Relaxed point defects in SbAs4Ga5 (P21)

Each is one defect in a periodic cell, named by the atoms that it adds and removes. Nearby atoms may have rearranged, and its site needn't be the most stable one. Unless it was free, the lattice is the bulk crystal's, which may come from another functional.

One interstitial Ga atom (As24Ga31Sb6, charge +2, atomic moments summing to 0.6 μB), relaxed in r2SCAN+rVV10:
61
Lattice="6.9981 -6.6713 -0.0006 -3.5006 0 10.1028 -6.9981 -13.3425 0.0006" pbc="T T T"
Ga -2.38 -16.698 0.115
Ga -2.425 -10.143 0.065
Ga 4.606 -9.881 0.08
Sb 1.16 -14.238 2.013
Sb -5.846 -14.147 2.017
Ga -1.353 -13.609 2.032
Ga -5.875 -10.181 2.016
Ga 1.201 -10.222 2.02
Sb 1.204 -7.446 2.001
Ga 5.674 -6.627 2.044
Ga -1.316 -6.18 1.999
Ga 1.221 -3.409 2.011
As -1.224 -17.52 2.101
As -1.203 -11.106 2.117
Ga -1.227 -8.662 2.052
As -1.188 -3.835 2.104
As -4.698 -10.882 4.034
As 2.325 -4.175 4.037
Ga -2.373 -16.696 4.11
As -2.384 -14.229 4.128
As 2.372 -10.858 4.055
As -2.353 -7.47 4.067
As 4.633 -7.453 4.101
Ga -4.646 -13.33 4.178
Ga -2.419 -10.093 4.167
Ga -4.674 -6.643 4.156
Ga 2.363 -6.61 4.229
Ga -2.378 -3.227 4.161
Ga -1.139 -13.332 6.037
Ga -5.892 -9.978 5.961
Ga 1.133 -9.986 5.968
Ga -1.115 -6.63 6.037
As -1.148 -4.166 6.041
Ga 1.116 -3.282 5.961
As -1.151 -17.52 6.051
As -5.863 -14.183 6.097
Ga -8.143 -13.304 6.061
As -1.132 -10.861 6.07
As -5.852 -7.532 6.089
As 1.143 -7.537 6.102
As -2.282 -14.199 8.017
As -2.302 -7.535 7.978
As -2.308 -0.85 8.012
Sb -4.646 -17.529 8.077
Ga -2.201 -16.642 8.064
Ga -4.63 -13.514 8.102
Sb -4.625 -10.891 8.061
Ga -2.19 -9.976 8.092
Ga -4.62 -6.803 8.074
Ga 2.366 -6.794 8.091
Sb -4.641 -4.183 8.108
Ga -2.195 -3.288 8.07
Ga -1.131 -6.606 9.887
Ga -8.147 -13.329 9.966
Ga -1.161 -13.314 9.986
As -5.896 -14.25 10.06
As -8.204 -10.885 10.098
As -1.116 -10.859 10.094
As -5.853 -7.507 10.095
As 1.129 -7.455 10.088
As -1.165 -4.175 10.091

Sb in place of one Ga atom (As24Ga29Sb7, charge +1, atomic moments summing to 0.6 μB), relaxed in r2SCAN+rVV10:
60
Lattice="6.9981 -6.6713 -0.0006 -3.5006 0 10.1028 -6.9981 -13.3425 0.0006" pbc="T T T"
As -2.105 -14.286 0.042
As -4.671 -10.624 0.037
As -2.338 -7.498 0.003
Ga -2.332 -16.721 0.123
Ga 4.619 -9.989 0.123
Ga -2.333 -9.939 0.143
Sb 1.177 -14.156 2.041
Ga 1.153 -10.142 2.001
Sb 1.149 -7.519 2.009
Ga -1.305 -6.632 2.04
Ga 5.628 -6.631 2.014
Ga 1.143 -3.531 1.996
As -1.207 -17.537 2.107
Ga -1.262 -13.274 2.108
As -1.195 -10.834 2.096
Ga -5.895 -10.093 2.082
As -1.208 -4.18 2.08
Sb -5.931 -14.248 2.152
As -4.638 -10.842 4.034
As 2.353 -10.847 4.015
As 2.349 -4.191 4.02
Ga -2.369 -16.656 4.08
As -2.346 -14.184 4.087
Ga -2.351 -9.963 4.077
As -2.35 -7.504 4.065
As 4.635 -7.515 4.058
Ga -2.357 -3.315 4.071
Ga -4.6 -13.282 4.205
Ga -4.609 -6.62 4.177
Ga 2.359 -6.646 4.157
Ga 1.121 -9.978 5.937
Ga 1.119 -3.314 5.94
As -1.14 -17.506 6.023
Ga -8.129 -13.3 5.972
Ga -1.123 -13.298 6.021
As -1.157 -10.832 6.023
Ga -5.866 -9.958 5.955
As 1.111 -7.528 6.05
Ga -1.163 -6.659 6.018
As -1.145 -4.192 6.004
As -5.854 -14.197 6.093
As -5.841 -7.51 6.079
As -2.435 -0.959 7.799
Ga -2.205 -16.606 8.03
As -2.266 -14.166 7.994
As -2.296 -7.519 8.008
Ga -2.209 -3.385 8.039
Sb -4.633 -17.547 8.065
Ga -4.597 -13.463 8.066
Sb -4.653 -10.849 8.096
Ga -2.189 -9.971 8.071
Ga -4.635 -6.817 8.093
Ga 2.273 -6.815 8.064
Sb -4.673 -4.202 8.081
Sb -8.101 -13.313 9.928
Ga -1.119 -13.314 9.976
Ga -1.141 -6.643 9.971
As -1.149 -10.861 10.094
As 1.125 -7.534 10.088
As -1.13 -4.178 10.083

Ga in place of one As atom (As23Ga31Sb6, charge -1, atomic moments summing to 0.6 μB), relaxed in r2SCAN+rVV10:
60
Lattice="6.9981 -6.6713 -0.0006 -3.5006 0 10.1028 -6.9981 -13.3425 0.0006" pbc="T T T"
As -2.359 -14.185 0.009
As -4.665 -10.853 0.041
As 4.649 -7.513 0.004
Ga -2.359 -16.646 0.101
Ga -2.393 -9.991 0.118
Ga 4.615 -9.959 0.117
Sb -5.847 -14.194 2.03
Sb 1.142 -14.208 2.018
Ga -1.314 -13.299 2.044
Ga -5.852 -10.177 2.049
Ga 1.144 -10.129 1.993
Sb 1.146 -7.512 2.012
Ga -1.318 -6.637 2.02
Ga 5.685 -6.639 2.048
Ga 1.137 -3.48 2.005
As -1.204 -17.525 2.056
As -1.195 -10.843 2.073
As -1.215 -4.187 2.063
As 2.343 -10.846 4.006
As 2.386 -4.182 3.993
Ga -2.281 -16.66 4.095
As -2.358 -14.171 4.068
As -4.634 -10.848 4.065
Ga -2.349 -9.971 4.059
As -2.352 -7.496 4.068
As 4.659 -7.548 4.08
Ga -4.637 -6.621 4.149
Ga 2.398 -6.638 4.148
Ga -2.359 -3.325 4.059
Ga -4.637 -13.309 4.196
Ga 1.129 -9.962 5.945
Ga -5.959 -9.902 5.9
Ga 1.165 -3.341 5.939
Ga -8.153 -13.275 6.032
Ga -1.16 -13.309 6.039
As -1.155 -10.826 6.023
Ga -1.142 -6.644 6.03
As -1.14 -4.176 6.02
Ga -1.167 -17.558 6.063
As -5.868 -14.234 6.092
As -5.837 -7.466 6.082
As 1.16 -7.504 6.081
As -2.31 -14.166 8.036
Sb -4.711 -10.846 8.048
As -2.303 -7.518 8.013
As -2.282 -0.882 8.015
Sb -4.591 -17.523 8.086
Ga -2.094 -16.63 8.059
Ga -4.659 -13.472 8.091
Ga -2.235 -9.976 8.053
Ga -4.648 -6.793 8.111
Ga 2.385 -6.807 8.104
Sb -4.644 -4.178 8.086
Ga -2.183 -3.312 8.078
Ga -8.14 -13.311 9.978
Ga -1.146 -13.298 9.985
Ga -1.124 -6.645 9.973
As -1.157 -10.844 10.082
As -5.872 -7.526 10.102
As -1.133 -4.195 10.096

Sb in place of one Ga atom (As48Ga59Sb13, charge +2), relaxed in r2SCAN+rVV10:
120
Lattice="0 13.3425 0 10.4955 0 10.1016 10.4987 0 -10.1035" pbc="T T T"
Ga 9.191 0.045 -8.075
Ga 11.631 3.21 -8.107
Sb 11.653 5.829 -8.079
Ga 9.192 6.71 -8.068
Ga 11.631 9.875 -8.109
Sb 11.646 12.494 -8.082
As 9.287 2.493 -8.026
As 9.287 9.164 -8.027
As 12.834 2.493 -6.093
Ga 8.138 3.371 -6.056
As 12.843 9.165 -6.1
Ga 8.14 10.034 -6.052
Ga 12.875 0.041 -5.958
As 8.159 5.839 -6.03
As 8.153 12.509 -6.035
Ga 12.878 6.71 -5.948
Ga 4.617 3.379 -4.171
Ga 11.632 3.393 -4.173
Ga 4.622 10.04 -4.175
Ga 11.63 10.031 -4.172
Ga 16.363 0.041 -4.074
Ga 9.4 0.069 -4.139
As 9.351 2.523 -4.094
As 16.342 2.504 -4.077
Ga 9.368 6.696 -4.089
Ga 16.361 6.7 -4.066
As 9.349 9.17 -4.1
As 16.343 9.172 -4.079
As 4.661 5.831 -4.01
As 11.667 5.84 -4.014
As 4.658 12.496 -4.025
As 11.665 12.488 -4.027
As 8.146 12.451 -2.209
Ga 8.265 3.407 -2.101
As 15.224 5.831 -2.08
As 8.213 5.855 -2.091
As 15.232 12.499 -2.088
Ga 12.9 13.239 -2.066
Sb 5.824 2.503 -2.013
Sb 12.852 2.506 -2.032
Ga 15.322 3.381 -2.035
Ga 5.852 6.542 -1.995
Ga 12.88 6.538 -2.006
Sb 5.826 9.165 -2.021
Sb 12.859 9.161 -2.036
Ga 8.304 9.964 -2.05
Ga 15.318 10.043 -2.039
Ga 5.787 13.235 -1.99
Ga 2.356 0.04 -0.113
Sb 9.379 0.036 -0.11
Ga 16.385 0.044 -0.128
Ga 2.37 6.706 -0.113
Ga 9.384 6.687 -0.123
Ga 16.38 6.706 -0.119
As 2.344 2.489 -0.005
As 16.349 2.49 -0.008
As 9.332 2.657 0.016
As 4.648 5.835 0.012
As 11.666 5.837 0.007
As 18.65 5.824 0.009
As 2.342 9.158 -0.008
As 9.353 9.155 -0.007
As 16.348 9.158 -0.012
As 4.631 12.485 0.014
As 11.813 12.452 0.031
As 18.648 12.49 0.007
Ga 4.602 3.391 0.126
Ga 11.695 3.39 0.13
Ga 18.619 3.374 0.12
Ga 4.611 10.031 0.127
Ga 11.643 9.962 0.125
Ga 18.618 10.039 0.117
Ga 5.615 0.081 2.027
Ga 15.158 3.217 2
Sb 8.157 5.84 2.025
Sb 15.159 5.835 2.023
Ga 5.682 6.7 2.044
Ga 8.128 9.79 2.003
Ga 15.144 9.871 1.993
Sb 15.167 12.494 2.01
Ga 12.729 0.085 2.115
As 5.754 2.513 2.092
As 12.8 2.52 2.108
Ga 8.086 3.22 2.085
Ga 12.695 6.703 2.052
As 5.769 9.158 2.088
As 12.797 9.158 2.101
Sb 8.066 12.441 2.177
As 9.349 2.51 4.039
As 16.341 2.497 4.016
As 9.344 9.161 4.024
As 16.341 9.166 4.009
Ga 4.623 3.372 4.095
Ga 11.645 3.387 4.09
As 4.66 5.84 4.088
As 11.659 5.849 4.092
Ga 4.637 10.033 4.082
Ga 11.642 10.027 4.077
As 4.664 12.508 4.083
As 11.666 12.504 4.098
Ga 16.371 0.05 4.16
Ga 9.418 0.078 4.235
Ga 9.375 6.701 4.181
Ga 16.375 6.709 4.167
As 12.836 2.503 6.033
Ga 8.121 3.377 5.971
Ga 12.859 6.701 6.05
As 12.84 9.174 6.031
Ga 8.123 10.038 5.954
Ga 12.856 0.035 6.059
As 8.158 5.829 6.101
As 8.155 12.495 6.099
As 11.711 5.834 8.027
As 11.709 12.5 8.028
Sb 9.349 2.488 8.094
Ga 11.802 3.383 8.071
Ga 9.361 6.542 8.113
Sb 9.347 9.162 8.086
Ga 11.803 10.047 8.067
Ga 9.363 13.213 8.116

Ga in place of one Sb atom (As48Ga61Sb11, charge -2), relaxed in r2SCAN+rVV10:
120
Lattice="0 13.3425 0 10.4955 0 10.1016 10.4987 0 -10.1035" pbc="T T T"
Ga 9.192 0.042 -8.062
Ga 11.649 3.189 -8.077
Sb 11.657 5.819 -8.069
Ga 9.19 6.705 -8.061
Ga 11.642 9.876 -8.093
Sb 11.659 12.496 -8.073
As 9.291 2.499 -8.01
As 9.289 9.165 -8.016
As 12.824 2.501 -6.063
As 12.845 9.159 -6.081
Ga 8.15 3.349 -6.003
As 8.167 5.833 -6.015
Ga 8.149 10.035 -6.021
As 8.165 12.509 -6.018
Ga 12.862 0.049 -5.916
Ga 12.867 6.7 -5.91
Ga 4.633 10.043 -4.156
Ga 11.631 10.067 -4.154
Ga 9.389 0.045 -4.072
As 9.384 2.513 -4.078
Ga 4.631 3.363 -4.15
Ga 9.394 6.692 -4.064
As 9.352 9.168 -4.073
As 16.336 9.171 -4.074
Ga 16.353 0.044 -4.044
As 16.322 2.512 -4.042
Ga 11.74 3.295 -3.98
As 4.665 5.828 -4.01
As 11.669 5.8 -3.999
Ga 16.342 6.694 -4.044
As 4.666 12.502 -4.008
As 11.678 12.503 -3.977
As 8.23 5.824 -2.079
As 15.213 5.804 -2.075
As 8.232 12.511 -2.082
As 15.188 12.51 -2.078
Ga 12.866 0.088 -1.99
Sb 5.863 2.497 -2.01
Ga 12.836 2.486 -2.018
Ga 15.082 3.305 -2.03
Ga 8.344 3.355 -2.033
Ga 5.879 6.535 -1.995
Ga 12.866 6.545 -1.989
Sb 5.857 9.163 -2.016
Sb 12.846 9.166 -2.015
Ga 8.323 10.057 -2.036
Ga 15.303 10.074 -2.035
Ga 5.88 13.216 -1.994
Ga 2.378 0.03 -0.111
Ga 9.405 0.051 -0.118
Ga 16.369 0.053 -0.137
Ga 11.741 3.294 -0.055
Ga 2.376 6.699 -0.105
Ga 9.408 6.695 -0.119
Ga 16.358 6.698 -0.132
As 2.344 2.486 -0.002
As 9.392 2.499 0
As 16.328 2.502 -0.032
As 4.656 5.822 0.013
As 11.663 5.795 0.014
As 18.642 5.819 0.014
As 2.347 9.158 -0.006
As 9.353 9.152 -0.009
As 16.34 9.155 -0.01
As 4.659 12.494 0.01
As 11.676 12.498 -0.009
As 18.644 12.496 0.013
Ga 4.622 3.36 0.125
Ga 18.591 3.357 0.139
Ga 4.625 10.038 0.121
Ga 18.608 10.042 0.128
Ga 11.622 10.063 0.119
Ga 12.683 0.055 2.023
Ga 8.144 3.183 1.977
Ga 15.125 3.164 1.99
Sb 8.157 5.817 2.016
Sb 15.153 5.805 2.019
Ga 12.689 6.707 2.021
Ga 8.14 9.882 1.99
Ga 15.135 9.886 1.995
Sb 8.155 12.504 2.013
Sb 15.154 12.506 2.014
Ga 5.688 0.04 2.051
As 5.783 2.496 2.091
As 12.766 2.505 2.058
Ga 5.691 6.704 2.053
As 5.786 9.166 2.088
As 12.789 9.163 2.077
As 9.345 2.499 4.012
As 16.339 2.495 4.018
Ga 11.653 3.354 4.045
As 9.341 9.164 4.011
As 16.341 9.164 4.011
Ga 4.63 3.337 4.091
As 4.657 5.827 4.089
As 11.659 5.836 4.075
Ga 4.641 10.045 4.077
Ga 11.646 10.036 4.059
As 4.655 12.517 4.093
As 11.664 12.51 4.076
Ga 9.377 0.039 4.159
Ga 16.376 0.037 4.154
Ga 9.369 6.701 4.164
Ga 16.377 6.701 4.15
Ga 8.094 3.359 5.932
Ga 8.115 10.047 5.939
Ga 12.856 0.031 6.033
As 12.835 2.506 6.027
Ga 12.854 6.695 6.032
As 12.841 9.174 6.024
As 8.154 5.824 6.095
As 8.161 12.503 6.09
As 11.713 5.828 8.027
As 11.713 12.501 8.024
Sb 9.328 2.5 8.088
Ga 11.798 3.365 8.07
Ga 9.354 6.536 8.111
Sb 9.332 9.164 8.087
Ga 11.799 10.043 8.065
Ga 9.357 13.217 8.111

Ga in place of one As atom (As47Ga61Sb12, charge -2), relaxed in r2SCAN+rVV10:
120
Lattice="0 13.3425 0 10.4955 0 10.1016 10.4987 0 -10.1035" pbc="T T T"
Ga 11.611 3.171 -8.086
Sb 11.645 5.807 -8.073
Ga 9.186 6.717 -8.056
Ga 11.632 9.895 -8.108
Sb 11.648 12.515 -8.077
Ga 9.175 0.062 -8.049
As 9.253 2.513 -8.013
As 9.289 9.166 -8.029
As 12.865 2.508 -6.086
As 12.844 9.165 -6.104
As 8.154 5.847 -6.037
Ga 8.133 10.039 -6.047
As 8.172 12.484 -6.016
Ga 12.861 0.054 -5.92
Ga 8.168 3.348 -5.941
Ga 12.865 6.714 -5.936
Ga 4.663 3.352 -4.158
Ga 11.522 3.366 -4.202
Ga 11.635 10.037 -4.164
Ga 4.637 10.067 -4.16
Ga 16.351 0.036 -4.073
Ga 9.365 0.112 -4.071
Ga 9.328 2.489 -4.069
As 16.328 2.513 -4.079
Ga 9.359 6.693 -4.067
Ga 16.346 6.699 -4.069
As 9.341 9.173 -4.084
As 16.329 9.178 -4.08
As 4.675 5.821 -4.009
As 11.679 5.84 -4.011
As 4.678 12.521 -4.014
As 11.646 12.467 -4.015
Sb 12.833 2.506 -2.064
Ga 8.383 3.366 -2.087
As 8.21 5.843 -2.063
As 15.214 5.828 -2.078
As 8.229 12.472 -2.097
As 15.211 12.514 -2.081
Sb 5.877 2.508 -2.001
Ga 15.285 3.362 -2.021
Ga 5.874 6.546 -1.988
Ga 12.858 6.546 -2.002
Sb 5.839 9.162 -2.02
Sb 12.848 9.162 -2.011
Ga 8.304 10.044 -2.034
Ga 15.302 10.06 -2.034
Ga 5.896 13.227 -1.995
Ga 12.851 13.227 -2.025
Ga 2.378 0.039 -0.111
Ga 16.374 0.041 -0.119
Ga 9.365 0.054 -0.146
Ga 2.371 6.702 -0.101
Ga 9.376 6.71 -0.125
Ga 16.376 6.703 -0.118
As 2.331 2.493 0.002
As 9.319 2.502 0.013
As 16.353 2.497 -0.002
As 4.648 5.823 0.014
As 11.649 5.814 0.004
As 18.653 5.823 0.007
As 2.347 9.164 -0.007
As 9.355 9.159 -0.006
As 16.347 9.162 -0.008
As 4.658 12.505 0.006
As 11.649 12.517 0.001
As 18.65 12.502 0.01
Ga 11.601 3.347 0.086
Ga 4.612 3.357 0.107
Ga 18.632 3.362 0.124
Ga 4.623 10.052 0.113
Ga 11.617 10.065 0.112
Ga 18.618 10.05 0.123
Ga 5.697 0.047 2.038
Ga 12.693 0.047 2.03
Ga 8.159 3.19 2.016
Ga 15.107 3.186 2.002
Sb 8.156 5.819 2.019
Sb 15.152 5.819 2.02
Ga 5.693 6.712 2.041
Ga 12.693 6.712 2.024
Ga 8.141 9.883 1.991
Ga 15.132 9.881 1.999
Sb 8.162 12.504 2.012
Sb 15.155 12.5 2.023
As 5.807 2.502 2.07
As 12.757 2.501 2.061
As 5.79 9.172 2.075
As 12.779 9.174 2.072
As 9.346 2.495 4.04
As 16.335 2.51 3.978
Ga 4.641 3.355 4.043
As 9.341 9.171 4.013
As 16.328 9.163 4.012
Ga 11.648 3.365 4.068
As 4.655 5.838 4.076
As 11.662 5.847 4.078
Ga 4.637 10.046 4.06
Ga 11.645 10.039 4.069
As 4.653 12.519 4.075
As 11.665 12.515 4.08
Ga 9.375 0.036 4.159
Ga 16.4 0.058 4.153
Ga 9.371 6.709 4.153
Ga 16.383 6.711 4.159
Ga 8.113 3.369 5.95
Ga 8.116 10.044 5.941
Ga 12.873 0.038 6.036
As 12.857 2.512 6.023
Ga 12.875 6.698 6.036
As 12.85 9.179 6.024
As 8.156 5.833 6.087
As 8.156 12.5 6.089
As 11.714 5.836 8.021
As 11.717 12.505 8.019
Sb 9.341 2.494 8.081
Ga 11.81 3.372 8.062
Ga 9.358 6.545 8.106
Sb 9.338 9.17 8.082
Ga 11.805 10.048 8.062
Ga 9.36 13.212 8.107
